Relaxed structures: Fd-3m Co3O4(100) on R-3m LiCoO2(10-14)

1 cell of Co3O4(100) on 2 of LiCoO2(10-14), with [01-1] along [1-210]; the film is strained by −0.6% and −1.2% in the plane and +1.0% along its normal. The learned potential PET-MAD placed the film on the substrate, for up to three pairs of terminations. DFT then relaxed up to 6 Å on each side of the interface, with the rest of the substrate held and the rest of the film rigid, and the same atoms of each slab alone.

The interface (51 Co, 18 Li and 80 O atoms), relaxed in r2SCAN+rVV10:
149
Lattice="5.6061 0 0 0 5.641 0 0 0 53.76" pbc="T T F"
Li 0.001 0.209 6.7
Li 2.804 0.209 6.7
O 1.403 1.705 6.701
O 4.207 1.705 6.701
Co 0.001 2.945 6.805
Co 2.804 2.945 6.805
O 1.403 4.269 6.819
O 4.206 4.269 6.819
O 0 3.083 8.631
O 2.803 3.083 8.631
Li 1.399 1.497 8.708
Li 4.202 1.497 8.708
Co 1.402 4.366 8.738
Co 4.205 4.366 8.738
O 0.001 0.011 8.833
O 2.804 0.011 8.833
Co 0 0.104 10.742
Co 2.803 0.104 10.742
Li 0 2.925 10.742
Li 2.803 2.925 10.742
O 1.401 4.445 10.665
O 4.205 4.445 10.665
O 1.401 1.405 10.819
O 4.205 1.405 10.819
O 0 0.197 12.653
O 2.803 0.197 12.653
Co 1.401 1.497 12.73
Co 4.205 1.497 12.73
Li 1.401 4.318 12.73
Li 4.205 4.318 12.73
O 0 2.798 12.807
O 2.803 2.798 12.807
O 1.401 1.59 14.641
O 4.205 1.59 14.641
Li 0 0.07 14.718
Li 2.803 0.07 14.718
Co 0 2.89 14.718
Co 2.803 2.89 14.718
O 1.401 4.191 14.795
O 4.205 4.191 14.795
O 0 2.983 16.629
O 2.803 2.983 16.629
Li 1.401 1.462 16.706
Li 4.205 1.462 16.706
Co 1.401 4.283 16.706
Co 4.205 4.283 16.706
O 0 5.584 16.783
O 2.803 5.584 16.783
O 1.4 4.38 18.614
O 4.201 4.38 18.614
Co 2.8 0.038 18.694
Co 5.603 0.036 18.695
Li 2.803 2.852 18.673
Li 5.601 2.857 18.703
O 1.396 1.332 18.771
O 4.204 1.331 18.77
O 2.796 0.137 20.594
O 5.599 0.138 20.611
Co 1.399 1.432 20.683
Co 4.193 1.433 20.69
O 2.804 2.716 20.746
Li 1.402 4.263 20.692
Li 4.188 4.276 20.695
O 5.594 2.73 20.77
O 1.395 1.53 22.583
O 4.183 1.545 22.585
Li 0.008 0.011 22.671
Co 0.008 2.818 22.694
Co 2.772 2.848 22.663
O 1.408 4.048 22.702
O 4.189 4.12 22.837
Li 2.719 0.063 22.996
O 5.499 2.865 24.531
Co 4.123 4.03 24.703
O 2.886 5.27 24.857
Co 1.246 2.663 25.735
O 4.263 4.167 26.569
O 4.279 1.03 26.651
Co 0.024 5.478 26.742
Co 2.866 5.47 26.668
O 1.456 1.1 26.799
O 1.457 4.196 26.83
Co 4.256 2.592 27.676
O 0.204 5.464 28.645
O 2.717 5.473 28.61
Co 1.459 1.24 28.726
Co 1.458 4.06 28.727
O 0.189 2.649 28.839
O 2.724 2.651 28.837
Co 4.246 5.475 29.739
O 1.459 1.387 30.634
O 1.459 3.917 30.634
Co 0.057 2.652 30.738
Co 2.86 2.652 30.738
O 4.262 1.387 30.843
O 4.262 3.917 30.843
Co 1.459 5.473 31.751
O 3.005 2.652 32.659
O 5.519 2.652 32.659
Co 4.262 1.242 32.764
Co 4.262 4.062 32.764
O 3.005 5.473 32.868
O 5.519 5.473 32.868
Co 1.459 2.652 33.776
O 4.262 1.097 34.685
O 4.262 4.208 34.685
Co 0.057 5.473 34.789
Co 2.86 5.473 34.789
O 1.459 1.097 34.894
O 1.459 4.208 34.894
Co 4.262 2.652 35.802
O 0.202 5.473 36.71
O 2.716 5.473 36.71
Co 1.459 1.242 36.815
Co 1.459 4.062 36.815
O 0.202 2.652 36.919
O 2.716 2.652 36.919
Co 4.262 5.473 37.827
O 1.459 1.387 38.736
O 1.459 3.917 38.736
Co 0.057 2.652 38.84
Co 2.86 2.652 38.84
O 4.262 1.387 38.944
O 4.262 3.917 38.944
Co 1.459 5.473 39.853
O 3.005 2.652 40.761
O 5.519 2.652 40.761
Co 4.262 1.242 40.866
Co 4.262 4.062 40.866
O 3.005 5.473 40.97
O 5.519 5.473 40.97
Co 1.459 2.652 41.878
O 4.262 1.097 42.787
O 4.262 4.208 42.787
Co 0.057 5.473 42.891
Co 2.86 5.473 42.891
O 1.459 1.097 42.995
O 1.459 4.208 42.995
Co 4.262 2.652 43.904
O 0.202 5.473 44.812
O 2.716 5.473 44.812
Co 1.459 1.242 44.916
Co 1.459 4.062 44.916
O 0.202 2.652 45.021
O 2.716 2.652 45.021
Co 4.262 5.473 45.929
O 1.459 3.917 46.838
Co 0.057 2.652 46.942
O 4.262 1.387 47.046

The strained slab of Fd-3m Co3O4(100) alone (33 Co and 44 O atoms), relaxed in r2SCAN+rVV10:
77
Lattice="5.6061 0 0 0 5.641 0 0 0 35.84" pbc="T T F"
O 5.581 3.028 6.68
Co 4.2 4.062 6.915
O 2.844 5.1 6.967
Co 1.263 2.698 7.793
O 4.2 1.036 8.732
O 4.219 4.186 8.762
Co 2.794 5.453 8.775
O 1.387 1.127 8.884
Co 5.559 5.471 8.866
O 1.397 4.174 8.971
Co 4.191 2.563 9.798
O 2.658 5.492 10.719
Co 1.401 1.258 10.836
O 0.147 5.486 10.755
Co 1.398 4.071 10.851
O 0.129 2.662 10.96
O 2.664 2.665 10.959
Co 4.187 5.487 11.853
O 1.401 1.398 12.752
O 1.401 3.928 12.752
Co 0 2.663 12.856
Co 2.803 2.663 12.856
O 4.204 1.398 12.961
O 4.204 3.928 12.961
Co 1.401 5.483 13.869
O 2.947 2.663 14.777
O 5.462 2.663 14.777
Co 4.204 1.252 14.882
Co 4.204 4.073 14.882
O 2.947 5.483 14.986
O 5.462 5.483 14.986
Co 1.401 2.663 15.895
O 4.204 1.107 16.803
O 4.204 4.218 16.803
Co 0 5.483 16.907
Co 2.803 5.483 16.907
O 1.401 1.107 17.012
O 1.401 4.218 17.012
Co 4.204 2.663 17.92
O 0.144 5.483 18.828
O 2.659 5.483 18.828
Co 1.401 1.252 18.933
Co 1.401 4.073 18.933
O 0.144 2.663 19.037
O 2.659 2.663 19.037
Co 4.204 5.483 19.945
O 1.401 1.398 20.854
O 1.401 3.928 20.854
Co 0 2.663 20.958
Co 2.803 2.663 20.958
O 4.204 1.398 21.062
O 4.204 3.928 21.062
Co 1.401 5.483 21.971
O 2.947 2.663 22.879
O 5.462 2.663 22.879
Co 4.204 1.252 22.984
Co 4.204 4.073 22.984
O 2.947 5.483 23.088
O 5.462 5.483 23.088
Co 1.401 2.663 23.996
O 4.204 1.107 24.905
O 4.204 4.218 24.905
Co 0 5.483 25.009
Co 2.803 5.483 25.009
O 1.401 1.107 25.113
O 1.401 4.218 25.113
Co 4.204 2.663 26.022
O 0.144 5.483 26.93
O 2.659 5.483 26.93
Co 1.401 1.252 27.035
Co 1.401 4.073 27.035
O 0.144 2.663 27.139
O 2.659 2.663 27.139
Co 4.204 5.483 28.047
O 1.401 3.928 28.956
Co 0 2.663 29.06
O 4.204 1.398 29.164
